Relaxed structures from a DFT study of interstitial H near the interface of Al2O3 on 4H-SiC(0001)

They can include metastable forms and reference structures, such as a clean host or a free molecule. Learned potentials proposed many of the starting structures, and made any amorphous part.

A periodic cell (Al50C75H5O81Si75, charge +1), relaxed in r2SCAN:
286
Lattice="11.0974 0 0 -0.4268 11.0892 0 0.2194 0.2714 24.2736" pbc="T T T"
C 8.166 0.785 0.119
C 10.314 3.066 0.218
C 7.302 3.734 0.21
C 4.27 4.426 0.171
C 6.472 6.644 0.221
C 0.426 8.195 0.202
C 5.574 9.616 0.176
C 0.046 0.077 0.29
C 5.162 1.505 0.311
C 3.418 7.5 0.274
C 8.665 8.902 0.256
C 2.577 10.463 0.282
C 2.201 2.323 0.372
C 1.28 5.222 0.371
C 9.447 5.967 0.423
Si 6.473 0.253 0.797
Si 8.594 2.508 0.785
Si 5.596 3.258 0.835
Si 4.728 6.176 0.759
Si 6.879 8.388 0.784
Si 8.987 10.671 0.849
Si 0.446 1.827 0.877
Si 7.718 5.437 0.896
Si 1.691 7.003 0.859
Si 3.911 9.194 0.895
Si 0.861 9.884 0.877
Si 3.479 1.06 0.977
Si 2.627 4.042 0.994
Si 10.692 4.727 1.045
Si 9.902 7.687 0.98
C 6.457 0.287 2.722
C 8.587 2.511 2.723
C 5.591 3.259 2.747
C 4.724 6.214 2.703
C 6.893 8.428 2.709
C 3.461 1.048 2.823
C 0.479 1.792 2.775
C 2.607 4.014 2.842
C 7.72 5.461 2.786
C 1.739 6.957 2.77
C 9.869 7.697 2.837
C 3.878 9.193 2.772
C 0.902 9.914 2.772
C 9.009 10.658 2.751
C 10.706 4.73 2.879
Si 1.744 0.547 3.41
Si 9.856 1.294 3.388
Si 6.88 2.018 3.359
Si 3.902 2.779 3.428
Si 0.9 3.499 3.449
Si 8.983 4.224 3.425
Si 6.006 4.986 3.381
Si 3.034 5.749 3.407
Si 0.049 6.469 3.449
Si 8.147 7.194 3.397
Si 5.173 7.937 3.351
Si 2.174 8.681 3.403
Si 10.287 9.433 3.407
Si 7.303 10.152 3.37
Si 4.332 10.9 3.405
C 1.748 0.547 5.304
C 9.857 1.296 5.296
C 6.871 2.023 5.275
C 3.892 2.769 5.315
C 0.905 3.498 5.327
C 8.996 4.238 5.317
C 6.009 4.989 5.288
C 3.032 5.734 5.306
C 0.046 6.465 5.329
C 8.145 7.204 5.296
C 5.165 7.94 5.268
C 2.177 8.679 5.301
C 10.287 9.437 5.298
C 7.298 10.155 5.277
C 4.316 10.899 5.297
Si 6.448 0.298 5.908
Si 3.458 1.039 5.92
Si 0.469 1.774 5.931
Si 8.567 2.517 5.924
Si 5.602 3.262 5.914
Si 2.611 4.003 5.929
Si 10.717 4.73 5.923
Si 7.717 5.48 5.915
Si 4.738 6.223 5.917
Si 1.753 6.957 5.936
Si 9.856 7.711 5.905
Si 6.865 8.435 5.91
Si 3.887 9.172 5.914
Si 0.898 9.91 5.925
Si 8.999 10.658 5.913
C 6.438 0.298 7.8
C 3.455 1.04 7.807
C 0.471 1.772 7.82
C 8.561 2.523 7.827
C 5.602 3.269 7.811
C 2.61 3.997 7.821
C 10.723 4.729 7.808
C 7.733 5.492 7.817
C 4.737 6.222 7.815
C 1.749 6.947 7.827
C 9.858 7.721 7.786
C 6.858 8.437 7.809
C 3.879 9.175 7.815
C 0.898 9.901 7.815
C 8.994 10.659 7.806
Si 8.13 0.79 8.441
Si 5.165 1.536 8.423
Si 2.185 2.27 8.444
Si 10.28 3 8.432
Si 4.316 4.493 8.438
Si 9.465 6.001 8.364
Si 6.443 6.714 8.442
Si 3.451 7.454 8.448
Si 0.464 8.176 8.445
Si 8.562 8.934 8.435
Si 2.598 10.41 8.449
Si 10.712 11.128 8.434
Si 7.295 3.78 8.451
Si 1.332 5.219 8.451
Si 5.582 9.667 8.455
C 8.108 0.79 10.343
C 5.155 1.543 10.298
C 10.268 2.992 10.323
C 4.316 4.486 10.34
H 8.855 5.121 10.286
C 9.542 5.989 10.255
C 6.402 6.737 10.342
C 0.439 8.137 10.347
C 8.546 8.931 10.323
C 10.711 11.107 10.321
C 2.188 2.272 10.358
C 7.285 3.802 10.403
C 1.353 5.198 10.37
C 3.422 7.456 10.35
C 5.564 9.668 10.365
C 2.584 10.412 10.358
Si 0.469 1.748 10.905
Si 8.551 2.503 10.922
Si 5.575 3.242 10.943
Si 4.692 6.229 10.948
Si 8.985 10.658 10.921
Si 6.392 0.303 10.986
Si 3.467 1.05 10.964
Si 2.627 3.986 10.96
Si 10.766 4.696 10.963
Si 1.732 6.921 10.979
Si 9.816 7.733 10.987
Si 6.841 8.457 11.012
Si 3.858 9.173 10.965
Si 0.883 9.866 10.957
Si 7.483 5.532 11.166
H 0.499 1.71 12.378
H 4.698 6.2 12.44
O 10.507 4.697 12.524
O 6.183 0.367 12.619
O 3.619 1.135 12.638
O 8.44 2.449 12.578
O 5.581 3.186 12.61
O 2.76 4.005 12.64
O 1.821 6.865 12.638
O 9.712 7.878 12.631
O 6.878 8.327 12.61
O 3.757 9.257 12.615
O 0.866 9.648 12.597
O 9.072 10.729 12.553
O 7.908 5.772 12.685
Al 4.255 10.824 13.492
Al 3.963 2.867 13.601
Al 8.082 7.496 13.593
Al 9.381 4.05 13.711
Al 1.994 8.478 13.699
Al 10.194 9.43 13.714
Al 9.583 1.025 13.771
Al 6.892 2.343 13.761
Al 2.56 5.426 13.947
O 10.365 2.599 14.132
O 10.531 11.125 14.394
O 7.974 1.025 14.612
O 5.132 1.922 14.64
O 7.739 3.773 14.581
O 8.693 8.948 14.63
O 2.711 10.153 14.598
O 3.931 4.387 14.739
O 2.882 7.089 14.732
O 0.46 8.716 14.786
O 2.09 1.742 14.851
Al 1.136 11.114 14.89
O 1.261 4.575 14.958
Al 0.731 2.828 15.072
O 9.767 5.21 15.059
O 5.172 10.433 15.125
O 7.634 6.837 15.245
Al 7.937 5.142 15.736
Al 6.691 11.173 15.783
Al 0.135 5.508 15.995
Al 3.839 9.614 16.069
Al 8.153 8.4 16.244
Al 4.751 1.395 16.271
Al 4.452 4.411 16.426
Al 2.85 7.171 16.497
O 10.976 2.398 16.627
Al 0.382 8.619 16.62
O 0.607 10.714 16.611
O 6.25 4.39 16.747
O 0.989 6.892 16.651
O 4.539 8.004 16.826
O 2.319 8.895 16.842
O 6.414 1.388 16.89
O 7.372 10.018 16.91
O 3.485 11.126 17.013
O 4.067 2.793 17.148
O 9.712 8.469 17.153
O 8.893 5.074 17.319
O 3.263 5.543 17.27
Al 0.246 0.969 17.591
O 0.352 4.706 17.64
Al 6.861 2.953 17.699
O 7.295 7.449 17.718
Al 10.045 3.576 17.752
Al 1.934 10.461 17.852
O 8.542 2.629 18.086
Al 5.631 7.78 18.214
O 1.869 1.119 18.377
Al 1.883 5.185 18.418
Al 8.646 6.482 18.369
O 9.668 11.216 18.545
Al 3.294 2.139 18.599
O 0.587 9.078 18.607
Al 7.12 10.313 18.693
O 5.542 9.484 18.889
Al 9.904 9.089 18.985
O 10.658 2.592 19.21
O 2.387 3.576 19.212
O 2.697 10.011 19.348
Al 9.155 1.457 19.4
O 6.165 3.463 19.354
O 9.828 7.245 19.423
O 7.375 0.817 19.549
O 4.613 1.191 19.471
O 5.359 6.46 19.516
O 8.185 9.298 19.613
O 1.693 6.45 19.682
Al 4.31 10.471 19.678
O 8.136 5.509 19.767
Al 1.785 8.428 19.829
Al 6.475 5.118 19.947
Al 1.021 2.842 20.114
Al 5.925 2.05 20.455
O 3.388 8.141 20.598
Al 9.437 6.288 20.926
O 10.206 9.703 20.942
O 1.523 1.367 21.037
Al 4.423 6.896 21.063
O 9.623 1.168 21.197
O 0.669 4.186 21.178
Al 1.504 5.818 21.427
Al 8.517 9.185 21.409
O 4.515 10.336 21.44
Al 11.16 0.264 21.485
O 1.367 9.093 21.514
O 4.424 2.558 21.598
O 3.419 5.473 21.599
O 11.024 6.847 21.736
O 8.283 7.396 21.713
O 7.207 2.34 21.789
O 6.443 5.146 21.783
O 5.73 7.884 21.853
O 9.248 4.69 22.016
Al 3.026 9.334 22.039
O 7.272 10.364 21.964
Al 2.988 1.44 22.124
Al 8.264 0.945 22.378
Al 7.657 3.957 22.518
Al -0.004 8.525 22.525
Al 5.756 9.603 22.484
Al 3.937 4.066 22.611
Al 6.883 6.786 22.567
Al 10.841 4.197 22.73
O 2.752 10.959 23.032
O 0.386 0.353 23.139
O 3.514 8.036 23.119
O 9.366 9.151 23.114
O 2.602 2.817 23.171
O 1.226 5.249 23.216
H 5.357 1.768 23.49
H 9.719 6.285 23.609

A periodic cell (Al50C75H5O81Si75, charge +1), relaxed in r2SCAN:
286
Lattice="11.0974 0 0 -0.4268 11.0892 0 0.2194 0.2714 24.2736" pbc="T T T"
C 8.169 0.784 0.119
C 10.317 3.066 0.218
C 7.306 3.733 0.21
C 4.273 4.425 0.171
C 6.476 6.643 0.22
C 0.429 8.194 0.202
C 5.577 9.615 0.175
C 0.048 0.077 0.29
C 5.167 1.504 0.309
C 3.421 7.499 0.274
C 8.668 8.901 0.256
C 2.58 10.463 0.281
C 2.205 2.322 0.371
C 1.283 5.221 0.37
C 9.451 5.966 0.422
Si 6.476 0.252 0.796
Si 8.597 2.508 0.785
Si 5.6 3.258 0.834
Si 4.731 6.175 0.758
Si 6.883 8.387 0.783
Si 8.99 10.67 0.848
Si 0.449 1.828 0.876
Si 7.722 5.436 0.895
Si 1.694 7.002 0.857
Si 3.915 9.194 0.893
Si 0.865 9.884 0.876
Si 3.484 1.06 0.975
Si 2.629 4.042 0.994
Si 10.696 4.727 1.045
Si 9.906 7.686 0.98
C 6.462 0.286 2.72
C 8.592 2.511 2.723
C 5.596 3.258 2.746
C 4.729 6.214 2.702
C 6.899 8.427 2.709
C 3.467 1.048 2.821
C 0.483 1.794 2.774
C 2.611 4.014 2.843
C 7.725 5.46 2.785
C 1.743 6.956 2.77
C 9.874 7.695 2.838
C 3.885 9.193 2.771
C 0.907 9.915 2.771
C 9.015 10.657 2.751
C 10.71 4.73 2.879
Si 5.179 7.936 3.35
Si 1.75 0.551 3.404
Si 9.861 1.293 3.386
Si 6.885 2.018 3.358
Si 3.907 2.779 3.426
Si 8.989 4.224 3.426
Si 6.011 4.985 3.381
Si 3.042 5.748 3.404
Si 8.152 7.193 3.397
Si 2.182 8.681 3.397
Si 10.291 9.431 3.404
Si 7.308 10.151 3.368
Si 4.338 10.9 3.403
Si 0.903 3.502 3.453
Si 0.053 6.467 3.45
C 1.756 0.555 5.296
C 9.864 1.293 5.293
C 6.878 2.022 5.273
C 3.898 2.771 5.313
C 0.907 3.503 5.333
C 9.002 4.237 5.318
C 6.016 4.988 5.285
C 3.043 5.732 5.303
C 0.054 6.464 5.333
C 8.152 7.201 5.296
C 5.174 7.939 5.267
C 2.186 8.68 5.296
C 10.293 9.432 5.297
C 7.305 10.153 5.275
C 4.323 10.898 5.295
Si 6.456 0.297 5.907
Si 3.469 1.042 5.916
Si 0.474 1.778 5.929
Si 8.575 2.514 5.923
Si 5.61 3.262 5.915
Si 2.618 4.003 5.931
Si 10.714 4.734 5.94
Si 7.723 5.476 5.918
Si 4.749 6.221 5.919
Si 1.767 6.954 5.922
Si 9.857 7.703 5.906
Si 6.874 8.434 5.912
Si 3.899 9.17 5.911
Si 0.908 9.921 5.895
Si 9.005 10.657 5.91
C 6.446 0.293 7.798
C 3.467 1.044 7.804
C 0.479 1.777 7.818
C 8.571 2.516 7.817
C 5.612 3.266 7.808
C 2.617 4 7.822
C 10.716 4.736 7.832
C 7.733 5.485 7.807
C 4.747 6.219 7.816
C 1.765 6.954 7.822
C 9.869 7.712 7.8
C 6.873 8.432 7.808
C 3.893 9.17 7.813
C 0.917 9.932 7.793
C 9.004 10.655 7.803
Si 0.494 8.219 8.308
Si 8.137 0.788 8.439
Si 5.179 1.537 8.424
Si 2.192 2.272 8.444
Si 10.281 2.999 8.44
Si 4.33 4.49 8.444
Si 9.431 5.98 8.44
Si 8.573 8.933 8.44
Si 2.626 10.416 8.436
Si 10.712 11.141 8.423
Si 7.31 3.772 8.459
Si 1.334 5.214 8.457
Si 6.457 6.706 8.456
Si 3.474 7.448 8.455
Si 5.599 9.661 8.456
H 0.096 7.193 9.796
C 8.116 0.777 10.337
C 5.169 1.538 10.297
C 10.271 2.976 10.325
C 4.325 4.477 10.343
C 9.45 5.999 10.327
C 6.463 6.698 10.344
C 8.559 8.935 10.329
C 2.598 10.395 10.342
C 10.718 11.093 10.311
C 2.195 2.264 10.357
C 7.315 3.787 10.38
C 1.333 5.193 10.374
C 3.467 7.433 10.362
C 0.463 8.066 10.362
C 5.578 9.652 10.365
Si 0.475 1.75 10.908
Si 8.55 2.496 10.909
Si 5.613 3.252 10.938
Si 0.902 9.893 10.928
Si 8.982 10.654 10.923
Si 6.401 0.291 10.985
Si 3.483 1.051 10.96
Si 2.628 3.981 10.962
Si 10.687 4.712 10.959
Si 7.767 5.528 11.046
Si 4.773 6.202 10.958
Si 1.821 6.864 11.022
Si 9.759 7.712 11.04
Si 6.849 8.418 11.008
Si 3.88 9.157 10.97
H 0.506 1.689 12.38
H 4.736 6.182 12.449
O 10.569 4.675 12.539
O 0.877 9.584 12.533
O 6.183 0.346 12.614
O 3.62 1.13 12.633
O 8.433 2.432 12.567
O 5.594 3.178 12.608
O 2.767 4.003 12.642
O 6.889 8.292 12.606
O 3.758 9.254 12.616
O 9.068 10.729 12.553
O 7.98 5.715 12.671
O 1.851 6.841 12.666
O 9.717 7.886 12.668
Al 4.255 10.828 13.49
Al 3.984 2.88 13.588
Al 8.068 7.433 13.595
Al 9.355 4.111 13.684
Al 2 8.484 13.707
Al 10.153 9.434 13.732
Al 9.572 1.053 13.757
Al 6.901 2.353 13.76
Al 2.563 5.424 13.962
O 10.337 2.627 14.132
O 10.53 11.133 14.371
O 7.968 1.023 14.61
O 5.127 1.919 14.636
O 7.735 3.769 14.592
O 8.666 8.93 14.636
O 2.696 10.158 14.589
O 3.936 4.391 14.742
O 2.884 7.099 14.746
O 0.453 8.738 14.774
O 2.068 1.747 14.86
Al 1.124 11.125 14.905
O 1.259 4.581 14.968
Al 0.71 2.838 15.062
O 9.755 5.24 15.059
O 5.161 10.432 15.126
O 7.602 6.822 15.255
Al 7.922 5.134 15.746
Al 6.685 11.171 15.78
Al 0.125 5.514 15.995
Al 3.828 9.617 16.07
Al 8.134 8.392 16.247
Al 4.744 1.398 16.266
Al 4.448 4.413 16.431
Al 2.841 7.176 16.507
O 10.963 2.402 16.625
O 0.978 6.901 16.647
Al 0.371 8.626 16.614
O 0.588 10.718 16.616
O 6.244 4.389 16.756
O 4.526 8.011 16.84
O 2.306 8.903 16.838
O 6.407 1.386 16.89
O 7.359 10.016 16.912
O 3.471 11.132 17.009
O 4.063 2.795 17.148
O 9.701 8.47 17.151
O 8.886 5.069 17.323
O 3.256 5.545 17.273
Al 0.235 0.979 17.597
O 0.344 4.712 17.643
Al 6.855 2.949 17.701
O 7.288 7.447 17.726
Al 10.038 3.577 17.752
Al 1.921 10.463 17.854
O 8.536 2.629 18.095
Al 5.624 7.781 18.221
O 1.861 1.12 18.38
Al 1.877 5.182 18.419
Al 8.642 6.479 18.37
O 9.658 11.215 18.546
Al 3.291 2.137 18.596
O 0.58 9.081 18.608
Al 7.116 10.314 18.694
O 5.54 9.484 18.896
Al 9.897 9.088 18.982
O 10.659 2.586 19.206
O 2.385 3.575 19.212
O 2.694 10.009 19.345
Al 9.149 1.456 19.403
O 6.16 3.461 19.356
O 9.824 7.245 19.422
O 4.608 1.19 19.472
O 5.355 6.458 19.52
O 7.368 0.816 19.554
O 8.181 9.298 19.615
O 1.691 6.45 19.681
Al 4.305 10.471 19.678
O 8.133 5.508 19.771
Al 1.78 8.428 19.829
Al 6.471 5.116 19.948
Al 1.02 2.839 20.112
Al 5.924 2.046 20.455
O 3.384 8.14 20.6
Al 9.435 6.288 20.925
O 10.204 9.703 20.945
O 1.523 1.366 21.038
Al 4.42 6.896 21.065
O 9.623 1.169 21.199
O 0.668 4.184 21.177
Al 1.503 5.817 21.426
Al 8.516 9.184 21.409
O 4.512 10.336 21.441
Al 11.159 0.263 21.485
O 1.365 9.097 21.515
O 4.425 2.557 21.599
O 3.417 5.473 21.6
O 11.024 6.847 21.736
O 8.283 7.395 21.715
O 7.207 2.339 21.791
O 6.441 5.144 21.785
O 5.728 7.883 21.854
O 9.249 4.69 22.016
Al 3.024 9.334 22.039
O 7.272 10.364 21.966
Al 2.988 1.44 22.123
Al 8.264 0.945 22.378
Al 7.657 3.957 22.517
Al -0.005 8.525 22.523
Al 5.756 9.602 22.483
Al 3.94 4.065 22.61
Al 6.882 6.785 22.566
Al 10.842 4.195 22.729
O 2.752 10.96 23.033
O 0.387 0.354 23.14
O 3.513 8.035 23.119
O 9.367 9.149 23.116
O 2.603 2.817 23.171
O 1.225 5.249 23.215
H 5.361 1.768 23.489
H 9.722 6.285 23.608

A periodic cell (Al50C75H5O81Si75, charge +1), relaxed in r2SCAN:
286
Lattice="11.0974 0 0 -0.4268 11.0892 0 0.2194 0.2714 24.2736" pbc="T T T"
C 8.166 0.786 0.119
C 10.314 3.068 0.219
C 7.302 3.735 0.211
C 4.269 4.427 0.172
C 6.472 6.645 0.221
C 0.427 8.196 0.205
C 5.573 9.617 0.176
C 0.046 0.079 0.291
C 5.162 1.505 0.311
C 3.417 7.501 0.275
C 8.665 8.902 0.256
C 2.576 10.465 0.283
C 2.201 2.325 0.374
C 1.28 5.223 0.373
C 9.447 5.968 0.424
Si 6.472 0.254 0.797
Si 8.594 2.509 0.785
Si 5.596 3.259 0.835
Si 4.727 6.177 0.759
Si 6.879 8.389 0.784
Si 8.987 10.672 0.849
Si 0.446 1.829 0.878
Si 7.718 5.438 0.896
Si 1.691 7.004 0.861
Si 3.911 9.195 0.896
Si 0.862 9.885 0.879
Si 3.48 1.061 0.978
Si 2.626 4.044 0.997
Si 10.693 4.728 1.047
Si 9.902 7.688 0.982
C 6.457 0.287 2.722
C 8.588 2.512 2.723
C 5.591 3.259 2.747
C 4.724 6.215 2.704
C 6.894 8.429 2.709
C 3.462 1.049 2.824
C 0.481 1.794 2.777
C 2.607 4.015 2.846
C 7.72 5.461 2.786
C 1.739 6.957 2.773
C 9.87 7.697 2.839
C 3.879 9.193 2.773
C 0.904 9.915 2.774
C 9.011 10.658 2.751
C 10.707 4.731 2.881
Si 1.746 0.548 3.411
Si 9.858 1.294 3.386
Si 6.881 2.018 3.358
Si 3.903 2.779 3.429
Si 8.985 4.224 3.424
Si 6.005 4.986 3.379
Si 3.036 5.75 3.41
Si 8.148 7.195 3.397
Si 5.174 7.937 3.351
Si 2.176 8.68 3.405
Si 10.288 9.433 3.408
Si 7.305 10.153 3.369
Si 4.333 10.9 3.406
Si 0.9 3.501 3.454
Si 0.05 6.468 3.453
C 1.752 0.547 5.305
C 9.861 1.295 5.293
C 6.873 2.022 5.274
C 3.894 2.769 5.317
C 0.904 3.501 5.335
C 8.996 4.237 5.316
C 6.008 4.988 5.284
C 3.035 5.734 5.31
C 0.047 6.464 5.336
C 8.147 7.204 5.295
C 5.167 7.94 5.268
C 2.179 8.678 5.304
C 10.29 9.435 5.299
C 7.301 10.155 5.276
C 4.317 10.897 5.298
Si 6.45 0.296 5.908
Si 3.462 1.039 5.921
Si 0.473 1.774 5.929
Si 8.57 2.514 5.92
Si 5.605 3.262 5.915
Si 2.615 4.003 5.933
Si 10.712 4.732 5.933
Si 7.715 5.479 5.907
Si 4.742 6.223 5.92
Si 1.756 6.956 5.941
Si 9.857 7.71 5.91
Si 6.867 8.435 5.91
Si 3.89 9.17 5.917
Si 0.902 9.91 5.924
Si 9.003 10.659 5.909
C 6.44 0.293 7.8
C 3.462 1.039 7.809
C 0.478 1.771 7.82
C 8.566 2.517 7.818
C 5.609 3.267 7.81
C 2.614 3.997 7.825
C 10.71 4.731 7.83
C 7.721 5.484 7.798
C 4.745 6.222 7.819
C 1.753 6.944 7.836
C 9.855 7.715 7.794
C 6.863 8.435 7.806
C 3.883 9.17 7.818
C 0.904 9.901 7.814
C 9.001 10.662 7.801
Si 8.132 0.788 8.437
Si 5.173 1.537 8.426
Si 2.192 2.269 8.444
Si 10.279 2.989 8.424
Si 4.327 4.494 8.441
Si 9.42 5.993 8.372
Si 0.468 8.178 8.442
Si 8.564 8.942 8.425
Si 10.718 11.126 8.43
Si 7.308 3.775 8.454
Si 1.33 5.214 8.451
Si 6.454 6.711 8.452
Si 3.461 7.447 8.457
Si 5.587 9.661 8.457
Si 2.607 10.409 8.45
C 8.104 0.787 10.337
C 5.176 1.552 10.3
C 10.264 2.931 10.319
C 4.332 4.488 10.342
C 9.455 6.04 10.27
C 6.488 6.701 10.347
C 8.539 8.976 10.311
C 10.722 11.099 10.319
C 2.201 2.273 10.359
C 7.332 3.808 10.382
C 1.322 5.183 10.378
H 10.544 6.189 10.377
C 3.452 7.434 10.361
C 0.462 8.155 10.35
C 5.572 9.652 10.368
C 2.605 10.417 10.359
Si 0.494 1.72 10.91
Si 8.533 2.491 10.916
Si 5.618 3.264 10.941
Si 8.984 10.683 10.921
Si 6.394 0.292 10.987
Si 3.491 1.058 10.965
Si 2.643 3.988 10.961
Si 10.763 4.551 10.992
Si 4.769 6.215 10.958
Si 1.754 6.916 10.99
Si 9.814 7.848 10.983
Si 6.853 8.433 11.007
Si 3.869 9.162 10.97
Si 0.909 9.877 10.96
Si 7.772 5.53 11.075
H 0.513 1.702 12.384
H 4.746 6.191 12.448
O 10.542 4.685 12.535
O 6.177 0.344 12.617
O 3.627 1.146 12.64
O 8.422 2.453 12.572
O 5.594 3.192 12.609
O 2.765 4.014 12.639
O 1.822 6.867 12.646
O 9.728 7.917 12.622
O 6.903 8.292 12.604
O 3.752 9.252 12.621
O 0.879 9.67 12.599
O 9.068 10.753 12.553
O 8.018 5.713 12.68
Al 4.25 10.824 13.492
Al 3.978 2.885 13.592
Al 8.099 7.457 13.589
Al 9.33 4.114 13.697
Al 1.999 8.495 13.702
Al 10.18 9.454 13.725
Al 9.568 1.059 13.77
Al 6.887 2.364 13.771
Al 2.557 5.437 13.953
O 10.331 2.641 14.125
O 10.511 11.148 14.4
O 7.962 1.037 14.613
O 5.133 1.94 14.644
O 7.722 3.782 14.602
O 8.694 8.93 14.628
O 2.709 10.165 14.601
O 3.929 4.399 14.741
O 2.878 7.102 14.736
O 2.063 1.749 14.849
O 0.459 8.746 14.786
Al 1.122 11.12 14.891
O 1.251 4.587 14.956
Al 0.706 2.84 15.06
O 9.751 5.25 15.053
O 5.163 10.447 15.131
O 7.607 6.837 15.245
Al 7.913 5.151 15.753
Al 6.685 11.184 15.787
Al 0.123 5.521 15.991
Al 3.832 9.625 16.076
Al 8.142 8.4 16.241
Al 4.745 1.403 16.269
Al 4.444 4.42 16.429
Al 2.842 7.181 16.5
O 10.959 2.406 16.622
O 0.979 6.905 16.646
Al 0.374 8.631 16.621
O 0.596 10.722 16.614
O 6.241 4.403 16.759
O 4.531 8.013 16.83
O 2.312 8.905 16.846
O 6.407 1.396 16.895
O 7.366 10.023 16.907
O 3.476 11.138 17.017
O 4.061 2.801 17.148
O 9.702 8.473 17.154
O 8.888 5.081 17.32
O 3.254 5.551 17.27
Al 0.236 0.98 17.589
O 0.344 4.716 17.637
Al 6.853 2.96 17.705
O 7.289 7.452 17.719
Al 10.038 3.583 17.752
Al 1.924 10.47 17.856
O 8.534 2.639 18.093
Al 5.625 7.786 18.216
O 1.859 1.128 18.379
Al 1.875 5.19 18.418
Al 8.643 6.49 18.37
O 9.658 11.223 18.543
Al 3.289 2.144 18.597
O 0.58 9.085 18.609
Al 7.117 10.319 18.692
O 5.538 9.491 18.889
Al 9.897 9.095 18.986
O 10.655 2.597 19.208
O 2.383 3.582 19.211
Al 9.149 1.463 19.402
O 6.159 3.468 19.358
O 9.825 7.251 19.426
O 2.69 10.018 19.351
O 4.607 1.197 19.473
O 5.355 6.465 19.518
O 7.37 0.821 19.551
O 8.18 9.302 19.614
O 1.688 6.455 19.682
Al 4.305 10.477 19.678
O 8.133 5.515 19.768
Al 1.78 8.433 19.83
Al 6.471 5.124 19.949
Al 1.018 2.844 20.112
Al 5.92 2.054 20.458
O 3.384 8.146 20.598
Al 9.434 6.292 20.927
O 10.202 9.71 20.942
O 1.52 1.371 21.038
Al 4.419 6.901 21.064
O 9.621 1.175 21.199
O 0.667 4.188 21.178
Al 1.501 5.82 21.428
Al 8.515 9.188 21.409
O 4.512 10.34 21.44
Al 11.157 0.268 21.486
O 1.363 9.097 21.516
O 4.421 2.562 21.601
O 3.416 5.477 21.6
O 11.022 6.849 21.739
O 8.28 7.4 21.715
O 7.204 2.343 21.791
O 6.441 5.149 21.785
O 5.726 7.887 21.855
O 9.246 4.693 22.016
Al 3.023 9.338 22.04
O 7.27 10.367 21.966
Al 2.985 1.443 22.125
Al 8.262 0.949 22.379
Al 7.655 3.961 22.518
Al -0.005 8.526 22.528
Al 5.754 9.606 22.484
Al 3.934 4.069 22.612
Al 6.88 6.789 22.567
Al 10.84 4.199 22.73
O 2.75 10.962 23.034
O 0.385 0.355 23.141
O 3.509 8.037 23.119
O 9.366 9.152 23.115
O 2.599 2.82 23.173
O 1.225 5.251 23.218
H 5.356 1.769 23.49
H 9.72 6.286 23.61
